Relaxed structures: amorphous Ge28Sb17Se55

A learned potential made each cell by melting and quenching, and DFT then relaxed it at 0 K.

A cell of the glass, with its volume free (Ge27Sb16Se53), relaxed in r2SCAN+rVV10:
96
Lattice="13.9593 0 0 0 13.9593 0 0 0 13.9593" pbc="T T T"
Se 13.511 2.776 0.091
Se 6.634 11.054 0.076
Se 5.612 0.571 0.735
Ge 3.361 1.234 0.771
Ge 9.801 12.43 0.982
Se 0.327 6.684 1.13
Se 3.067 9.441 1.069
Se 1.77 13.472 1.16
Se 12.231 12.987 1.269
Se 7.071 4.854 1.75
Ge 5.065 12.333 1.66
Ge 8.098 7.069 1.79
Ge 11.626 9.086 1.94
Se 8.466 1.718 1.982
Se 3.059 3.21 2.119
Se 11.118 4.97 2.175
Sb 4.723 5.865 2.549
Se 6.093 8.319 2.502
Se 9.782 10.44 2.524
Sb 11.056 1.812 2.678
Ge 10.373 7.142 2.818
Se 13.731 9.518 2.978
Se 7.006 12.404 3.599
Ge 0.624 3.953 3.733
Sb 1.545 13.684 3.757
Ge 8.169 0.646 4.042
Sb 13.175 11.85 3.975
Se 13.713 1.613 4.22
Se 2.087 7.24 4.439
Se 10.42 13.809 4.407
Se 4.567 1.22 4.498
Se 3.548 11.311 4.704
Se 5.547 5.452 4.972
Ge 8.449 9.294 4.992
Ge 5.207 12.995 5.084
Se 12.607 5.013 5.228
Se 10.28 7.559 5.167
Sb 11.027 2.846 5.395
Se 8.723 4.085 5.587
Se 2.134 3.699 5.797
Ge 3.325 5.791 5.812
Ge 7.614 1.998 6.115
Ge 0.193 7.555 6.054
Se 9.481 11.07 6.446
Se 0.127 11.169 6.435
Ge 5.144 2.519 6.539
Ge 2.424 11.693 6.835
Se 6.866 8.292 7.106
Se 6.08 12.789 7.272
Sb 0.174 4.996 7.361
Se 2.388 13.909 7.646
Ge 1.933 8.309 7.756
Sb 11.412 10.106 7.92
Sb 8.977 0.754 8.14
Se 3.507 6.461 8.097
Sb 8.925 6.875 8.072
Ge 4.703 0.633 8.205
Se 3.409 10.171 8.318
Sb 12.903 0.125 8.379
Ge 6.177 4.249 8.606
Se 11.19 2.132 8.674
Se 11.861 6.163 8.725
Sb 7.451 10.339 8.682
Se 11.357 12.222 9.466
Se 9.588 8.994 9.627
Se 7.606 2.344 9.733
Se 0.662 8.908 9.82
Se 4.259 3.731 10.006
Se 7.523 5.957 10.181
Ge 9.395 4.12 10.418
Ge 13.204 7.097 10.395
Se 0.214 0.887 10.543
Ge 5.242 0.403 10.708
Se 5.966 9.334 10.745
Se 7.341 13.025 10.888
Se 0.738 5.385 11.249
Sb 2.722 7.114 11.51
Sb 12.344 2.47 11.578
Se 3.758 12.552 11.579
Ge 5.817 11.471 11.765
Ge 5.257 2.652 11.979
Se 11.447 7.563 11.979
Se 10.578 0.709 12.291
Se 2.836 2.078 12.559
Sb 12.379 12.83 12.597
Se 10.385 11.038 12.727
Se 9.322 3.833 12.85
Ge 7.288 5.223 12.944
Se 0.186 10.182 13.024
Se 4.132 5.854 13.313
Se 8.291 7.596 13.477
Ge 11.989 9.362 13.458
Ge 1.522 8.25 13.651
Sb 12.435 5.224 13.826
Ge 2.027 4.211 13.909
Sb 5.348 8.619 13.904

A cell of the glass, with its volume free (Ge29Sb18Se57), relaxed in r2SCAN+rVV10:
104
Lattice="14.4689 0 0 0 14.4689 0 0 0 14.4689" pbc="T T T"
Ge 7.645 6.962 0.032
Se 0.299 2.161 0.373
Ge 12.37 5.265 0.918
Ge 12.57 1.593 1.141
Se 10.982 7.107 1.417
Ge 3.703 11.016 1.508
Se 8.184 1.696 1.606
Sb 6.349 10.362 1.582
Se 2.903 13.27 1.636
Se 3.25 3.69 1.794
Sb 6.122 0.118 2.011
Se 14.463 5.848 2.008
Sb 4.432 6.926 2.04
Ge 10.42 10.269 2.055
Ge 0.948 3.657 2.176
Se 12.879 10.517 2.239
Se 11.631 3.431 2.298
Se 9.602 12.839 2.336
Sb 6.059 4.544 2.629
Se 12.956 14.285 2.631
Se 8.366 5.703 2.914
Se 2.224 9.634 2.861
Se 6.053 8.517 3.359
Sb 7.274 12.343 3.575
Ge 9.207 1.784 3.747
Ge 3.193 1.984 3.807
Se 0.769 2.53 4.236
Sb 10.929 14.172 4.208
Ge 9.11 4.168 4.545
Sb 13.101 9.447 4.519
Se 10.624 8.411 4.67
Ge 2.332 10.897 4.853
Se 0.81 12.75 4.916
Se 2.578 6.768 4.97
Se 4.386 12.087 5.08
Se 11.303 4.808 5.193
Se 7.657 0.672 5.272
Ge 5.652 4.895 5.262
Ge 2.885 14.052 5.701
Se 12.2 11.512 5.903
Se 3.965 3.246 5.97
Sb 9.773 10.605 5.952
Ge 4.523 6.82 6.365
Se 7.689 4.452 6.476
Ge 2.199 4.986 6.595
Ge 14.111 4.468 6.811
Se 5.778 8.802 6.798
Se 1.683 9.817 6.837
Se 13.653 0.643 6.947
Sb 10.726 6.714 6.909
Se 13.316 6.975 7.379
Sb 8.75 1.479 7.507
Ge 0.529 12.059 7.473
Se 6.844 11.83 7.826
Ge 4.4 10.819 7.926
Se 9.871 13.654 8.05
Se 2.67 13.387 8.119
Sb 1.126 1.268 8.342
Se 10.045 9.678 8.316
Se 6.319 0.982 8.439
Se 3.573 5.968 8.357
Ge 11.815 3.224 8.452
Ge 7.79 9.968 9.126
Se 14.215 3.78 9.233
Ge 6.226 8.002 9.227
Ge 12.136 14.178 9.235
Se 10.662 5.309 9.436
Ge 7.549 13.254 9.843
Se 7.174 4.448 9.966
Ge 12.967 6.401 9.984
Se 4.552 9.532 10.282
Se 11.097 1.798 10.408
Ge 6.304 2.304 10.459
Se 12.241 8.801 10.558
Se 0.313 0.163 10.754
Se 1.276 7.232 10.844
Se 0.953 11.048 10.763
Se 11.59 12.41 10.969
Se 5.033 13.086 11.043
Se 8.222 10.938 11.248
Sb 3.692 2.274 11.263
Ge 14.385 9.053 11.497
Ge 13.785 12.604 11.637
Se 3.432 4.71 11.889
Sb 9.075 4.716 11.9
Se 7.774 1.243 12.003
Ge 5.657 5.929 11.999
Se 8.776 7.298 12.145
Ge 5.795 10.819 12.125
Sb 13.051 2.256 12.167
Sb 12.528 5.172 12.712
Ge 5.913 14.428 12.791
Sb 0.777 6.302 13.28
Sb 11.319 8.181 13.444
Sb 2.202 12.94 13.581
Se 11.281 1.122 13.696
Se 4.315 1.449 13.662
Se 7.004 4.608 13.725
Se 2.995 10.464 13.76
Se 14.218 8.703 13.892
Se 14.089 12.656 13.976
Se 5.205 7.644 14.05
Se 10.36 10.514 14.069
Se 6.851 13.083 14.464

A cell of the glass, with its volume free (Ge27Sb16Se53), relaxed in r2SCAN+rVV10:
96
Lattice="14.0765 0 0 0 14.0765 0 0 0 14.0765" pbc="T T T"
Se 3.045 3.511 0.017
Se 5.203 6.873 0.084
Se 8.799 6.927 0.429
Se 13.002 11.815 0.515
Sb 2.178 0.468 0.641
Sb 13.276 0.456 0.582
Se 2.688 11.886 0.657
Se 7.113 0.021 1.011
Se 12.574 6.991 1.129
Se 6.459 10.385 1.14
Ge 4.271 9.151 1.17
Se 7.034 3.595 1.303
Ge 11.832 4.761 1.452
Se 13.837 3.46 1.736
Sb 9.324 12.979 1.855
Sb 6.324 5.943 2.317
Se 10.385 1.231 2.522
Se 13.964 13.867 3.014
Se 1.305 7.841 3.088
Se 4.063 4.921 3.236
Se 10.335 4.716 3.28
Se 3.814 0.822 3.385
Se 5.056 8.685 3.472
Se 8.962 8.492 3.599
Se 11.865 10.792 3.711
Ge 3.404 7.071 3.933
Ge 13.727 2.923 4.122
Se 8.081 12.257 4.19
Sb 11.544 6.831 4.256
Se 7.129 1.944 4.422
Sb 12.014 0.793 4.475
Ge 9.694 10.615 4.623
Se 1.76 11.14 4.84
Sb 1.789 1.261 5.022
Se 13.587 5.109 5.2
Ge 1.325 8.856 5.27
Sb 5.262 0.482 5.507
Se 7.054 5.566 5.642
Ge 8.207 7.608 5.67
Ge 0.148 12.63 5.977
Ge 12.544 10.713 6.067
Se 2.946 7.361 6.254
Ge 8.346 1.866 6.419
Sb 3.713 2.84 6.518
Se 10.231 3.267 6.533
Se 6.933 9.43 6.473
Se 13.48 8.503 6.597
Se 10.32 6.991 6.677
Ge 1.049 4.051 6.947
Se 10.283 10.58 6.927
Se 9.051 13.761 6.894
Se 13.597 2.16 7.647
Sb 8.628 4.961 7.713
Se 6.867 2.777 8.08
Se 1.477 12.661 8.125
Se 1.171 5.588 8.838
Ge 6.42 9.012 8.751
Ge 3.057 1.739 8.923
Se 4.549 10.486 9.027
Ge 9.953 0.155 9.06
Se 6.031 6.724 9.225
Se 11.783 12.765 9.155
Ge 0.691 0.805 9.266
Sb 2.759 8.669 9.337
Se 4.662 14.058 9.253
Sb 0.436 10.563 9.435
Sb 13.105 5.121 10.116
Ge 6.326 1.467 10.24
Se 9.791 6.797 10.247
Sb 10.289 9.319 10.237
Se 10.906 1.966 10.327
Se 7.816 10.162 10.29
Se 3.879 3.565 10.502
Se 8.069 13.736 10.54
Ge 12.838 0.13 10.959
Ge 7.496 6.761 11.223
Se 13.61 7.429 11.401
Se 0.96 11.888 11.572
Se 7.513 4.351 11.651
Se 14.025 3.394 11.835
Se 3.227 8.596 11.909
Ge 2.127 4.37 12.088
Se 3.028 0.43 12.238
Ge 9.178 1.297 12.222
Ge 11.916 11.775 12.35
Ge 3.908 12.114 12.459
Ge 4.789 2.309 12.63
Se 10.419 9.623 12.884
Sb 1.58 6.914 12.952
Ge 11.122 7.107 13.103
Ge 7.081 8.403 13.293
Se 10.437 13.598 13.308
Sb 6.649 12.219 13.362
Se 10.719 3.835 13.593
Ge 0.852 10.475 13.66
Ge 8.447 4.649 13.819

A cell of the glass, with its volume free (Ge29Sb18Se57), relaxed in r2SCAN+rVV10:
104
Lattice="14.4697 0 0 0 14.4697 0 0 0 14.4697" pbc="T T T"
Ge 4.3 0.911 0.173
Ge 11.831 11.274 0.224
Se 10.699 2.541 0.386
Ge 0.905 9.076 0.449
Se 0.653 2.047 0.624
Se 2.768 13.674 0.753
Se 10.901 7.677 1.416
Sb 0.698 4.456 1.501
Se 7.725 3.787 1.591
Se 4.326 5.895 1.592
Ge 8.868 9.14 1.56
Ge 6.262 12.708 1.655
Se 8.697 12.332 1.885
Se 4.396 2.196 2.117
Se 4.113 9.765 2.322
Sb 2.099 0.978 2.611
Ge 6.449 5.454 2.634
Se 13.923 10.63 2.717
Ge 3.548 7.579 3.095
Se 7.321 7.615 3.191
Se 1.16 7.323 3.276
Ge 13.976 12.969 3.406
Se 13.524 4.095 3.494
Se 10.893 0.944 3.552
Sb 10.648 9.183 3.704
Sb 9.995 12.874 4.195
Se 2.443 4.094 4.272
Ge 0.5 9.367 4.425
Sb 9.408 6.622 4.452
Se 3.707 13.711 4.516
Se 6.301 4.215 4.68
Sb 7.146 13.798 4.677
Ge 1.539 12.697 4.931
Ge 12.965 0.793 5.342
Ge 0.339 5.216 5.29
Sb 9.692 2.326 5.449
Se 4.246 7.446 5.374
Ge 4.263 5.065 5.503
Se 2.26 10.452 5.521
Se 12.725 12.814 5.576
Sb 6.122 11.322 5.823
Se 11.251 4.406 5.889
Se 13.286 8.523 5.883
Ge 2.393 2.471 6.396
Se 10.186 10.52 6.429
Se 6.616 1.024 6.567
Se 8.171 6.838 6.768
Ge 3.469 0.028 6.916
Se 1.039 13.854 6.946
Se 11.162 1.007 7.208
Se 0.127 3.196 7.294
Ge 8.193 11.179 7.451
Se 3.923 4.08 7.6
Ge 14.293 8.302 8.057
Sb 4.655 12.191 8.088
Sb 9.895 8.125 8.201
Sb 11.633 3.439 8.294
Se 2.186 8.181 8.287
Ge 6.544 14.008 8.446
Ge 0.97 5.128 8.699
Ge 5.653 8.609 8.664
Se 8.726 13.123 8.741
Se 13.191 6.343 8.849
Se 9.009 3.354 8.89
Se 7.941 9.586 9.339
Se 13.496 10.043 9.479
Sb 1.214 11.501 9.475
Se 2.331 1.306 9.577
Sb 5.934 5.966 9.578
Se 13.115 0.965 9.987
Se 6.337 1.092 10.321
Se 10.061 6.819 10.534
Sb 2.103 9.133 10.865
Se 4.784 9.595 10.857
Ge 4.079 0.876 11.048
Ge 9.56 2.903 11.13
Se 0.937 4.14 11.131
Sb 12.388 13.242 11.207
Ge 7.922 6.222 11.289
Se 11.51 4.135 11.55
Se 9.567 0.597 11.641
Se 4.286 5.968 11.582
Sb 0.579 1.459 11.66
Se 0.449 12.698 11.699
Se 3.925 13.111 11.831
Sb 6.485 13.023 12.216
Sb 14.29 6.264 12.341
Se 7.827 3.975 12.42
Ge 5.145 7.907 12.668
Se 3.802 2.385 12.856
Se 10.143 10.513 13.084
Se 7.458 7.664 13.16
Ge 12.631 2.787 13.289
Ge 11.301 8.356 13.326
Se 13.445 9.738 13.377
Se 2.417 10.628 13.512
Se 1.783 6.878 13.83
Se 12.407 13.794 13.77
Ge 9.955 0.211 14.105
Se 6.349 11.007 14.129
Se 6.603 0.211 14.298
Ge 9.371 4.715 14.421
Se 13.085 5.05 14.385
Ge 4.352 9.612 14.389

A cell of the glass, with its volume free (Ge27Sb16Se53), relaxed in r2SCAN+rVV10:
96
Lattice="13.9654 0 0 0 13.9654 0 0 0 13.9654" pbc="T T T"
Se 9.352 7.925 0.237
Se 12.291 10.983 0.28
Ge 11.117 13.061 0.326
Ge 8.608 10.348 0.835
Sb 4.138 7.645 1.024
Ge 0.434 8.475 1.05
Sb 5.171 12.309 1.009
Se 13.514 3.839 1.277
Se 1.29 13.171 1.314
Ge 2.686 11.219 1.678
Se 1.917 6.582 1.928
Se 3.392 2.702 2.146
Sb 6.015 2.724 2.102
Se 10.02 4.57 2.534
Se 12.318 7.559 2.545
Se 11.496 13.901 2.596
Ge 12.298 5.255 2.727
Sb 9.294 7.076 2.727
Se 6.811 6.144 2.835
Se 4.534 9.116 3.24
Se 7.812 10.22 3.235
Se 1.147 10.219 3.35
Se 6.729 0.61 3.373
Sb 0.263 13.173 3.75
Se 0.356 1.834 3.924
Ge 2.684 1.685 4.154
Sb 9.761 12.779 4.218
Sb 2.374 8.17 4.469
Se 2.994 13.274 4.601
Ge 5.561 3.988 4.725
Sb 6.27 7.777 4.761
Se 11.259 10.601 4.853
Se 13.09 4.747 5.001
Ge 9.029 9.408 5.282
Sb 10.537 3.749 5.717
Se 4.62 6.048 5.736
Ge 7.146 0.828 5.845
Ge 13.655 7.122 5.797
Se 3.551 2.917 6.047
Se 10.529 0.294 6.187
Se 7.333 3.25 6.272
Se 9.646 6.046 6.364
Se 3.416 9.712 6.413
Se 7.968 11.401 6.726
Ge 4.818 1.01 7.039
Sb 13.866 0.216 7.159
Sb 2.712 13.305 7.264
Se 1.476 6.254 7.364
Ge 11.622 6.969 7.38
Ge 11.514 10.921 7.356
Se 13.924 10.886 7.488
Se 0.157 2.756 7.861
Ge 2.648 8.288 8.122
Ge 9.796 12.76 8.077
Ge 11.799 3.29 8.151
Se 6.982 8.002 8.228
Se 10.619 8.886 8.384
Ge 7.172 10.308 8.773
Ge 4.81 7.552 9.147
Se 5.032 5.16 9.262
Se 12.083 5.453 9.346
Sb 5.491 2.07 9.441
Se 8.521 3.972 9.545
Sb 0.358 8.629 9.453
Se 5.182 11.321 9.475
Ge 0.183 12.588 9.462
Se 7.516 0.319 9.619
Se 11.301 1.483 9.646
Se 3.277 1.067 10.34
Se 11.852 12.169 10.445
Sb 1.952 4.275 10.499
Ge 9.139 1.935 10.575
Se 8.602 10.739 10.576
Ge 9.851 5.645 10.729
Se 1.494 6.84 11.234
Se 1.007 10.317 11.372
Ge 6.673 12.207 11.366
Se 5.01 7.951 11.514
Ge 5.215 5.547 11.63
Se 11.887 8.229 11.644
Se 0.081 3.065 11.761
Ge 12.659 10.504 11.917
Ge 7.989 7.425 12.083
Se 3.457 4.401 12.707
Se 10.605 4.464 12.777
Se 3.713 12.519 12.836
Se 7.133 5.26 12.946
Ge 13.679 7.139 12.903
Sb 3.479 1.171 13.009
Ge 12.97 4.752 13.085
Se 11.882 0.996 13.151
Sb 9.398 1.812 13.298
Se 5.997 1.398 13.535
Se 8.819 13.103 13.742
Se 2.689 9.474 13.852
Se 6.231 10.179 13.953

A cell of the glass, with its volume free (Ge29Sb18Se57), relaxed in r2SCAN+rVV10:
104
Lattice="14.3525 0 0 0 14.3525 0 0 0 14.3525" pbc="T T T"
Sb 8.561 1.981 0
Se 2.918 5.144 0.095
Se 10.694 5.6 0.129
Sb 1.535 2.885 0.151
Se 6.846 5.847 0.245
Ge 8.934 9.48 0.257
Se 7.577 11.463 0.365
Se 4.063 12.553 0.355
Ge 12.89 4.497 0.56
Ge 5.397 10.59 0.605
Sb 5.107 4.034 0.731
Ge 8.753 4.477 0.966
Se 12.057 2.305 1.347
Se 1.683 9.853 1.414
Se 3.068 1.368 1.723
Se 12.683 8.238 1.905
Se 6.845 1.377 2.296
Se 8.799 8.161 2.254
Ge 13.662 10.557 2.253
Ge 2.749 11.875 2.256
Ge 3.174 8.02 2.419
Se 5.282 9.506 2.799
Se 0.949 13.223 2.972
Se 10.644 11.309 3.127
Ge 10.849 8.909 3.229
Ge 13.639 2.076 3.269
Sb 4.672 2.716 3.259
Se 8.688 4.636 3.368
Sb 0.104 5.962 3.364
Se 6.191 12.876 3.804
Sb 8.844 2.096 3.974
Se 12.421 4.481 3.999
Se 5.407 5.984 4.016
Ge 4.331 11.385 4.093
Se 12.247 0.248 4.216
Se 1.977 4.408 4.576
Se 2.554 8.366 4.822
Se 13.696 10.412 4.816
Sb 8.741 11.18 4.867
Ge 3.373 6.18 5.249
Ge 0.908 12.261 5.196
Ge 11.276 8.234 5.619
Se 9.241 13.578 5.659
Se 3.513 14.192 5.719
Se 6.937 2.184 5.796
Sb 13.973 7.947 6.025
Ge 13.588 13.907 6.074
Sb 6.704 13.962 6.191
Ge 11.681 4.726 6.281
Se 6.671 8.853 6.314
Ge 3.127 11.693 6.309
Sb 6.537 6.265 6.374
Se 9.975 6.4 6.411
Se 10.672 2.622 6.554
Se 0.173 1.584 6.928
Se 10.321 10.087 6.856
Se 4.143 6.102 7.516
Ge 2.279 0.703 7.565
Se 13.631 5.269 7.601
Se 12.427 12.722 7.784
Se 3.334 2.633 8.402
Sb 8.295 8.924 8.439
Ge 4.005 8.971 8.587
Se 7.951 4.371 8.85
Sb 13.686 9.251 8.778
Sb 4.616 12.626 8.882
Se 8.702 0.684 8.98
Ge 9.996 2.885 9
Se 7.663 11.421 8.967
Se 1.992 13.186 8.982
Sb 6.082 1.975 9.158
Ge 11.951 0.224 9.29
Ge 13.046 6.701 9.505
Se 1.658 8.237 9.557
Se 5.795 7.835 10.072
Se 10.837 6.136 10.224
Se 10.806 9.695 10.282
Sb 1.337 2.844 10.515
Se 3.87 10.857 10.636
Se 2.38 5.212 10.704
Se 5.249 14.339 10.731
Se 14.001 0.29 10.812
Ge 8.119 4.661 11.327
Ge 0.198 5.873 11.336
Ge 8.655 0.386 11.441
Se 5.842 3.448 11.41
Ge 7.394 11.857 11.445
Se 10.894 13.413 11.432
Ge 5.925 9.758 11.522
Se 13.976 10.8 11.849
Ge 9.835 11.202 11.849
Se 9.706 2.708 11.977
Ge 1.567 9.234 12.035
Se 13.583 3.842 12.176
Sb 11.055 7.868 12.225
Sb 1.013 12.904 12.314
Se 2.635 1.667 12.497
Se 8.431 8.04 12.776
Ge 12.544 0.836 12.905
Se 0.091 7.442 13.078
Sb 5.831 1.751 13.424
Se 4.968 8.772 13.544
Se 10.963 10.561 13.952
Se 13.94 13.794 14.31
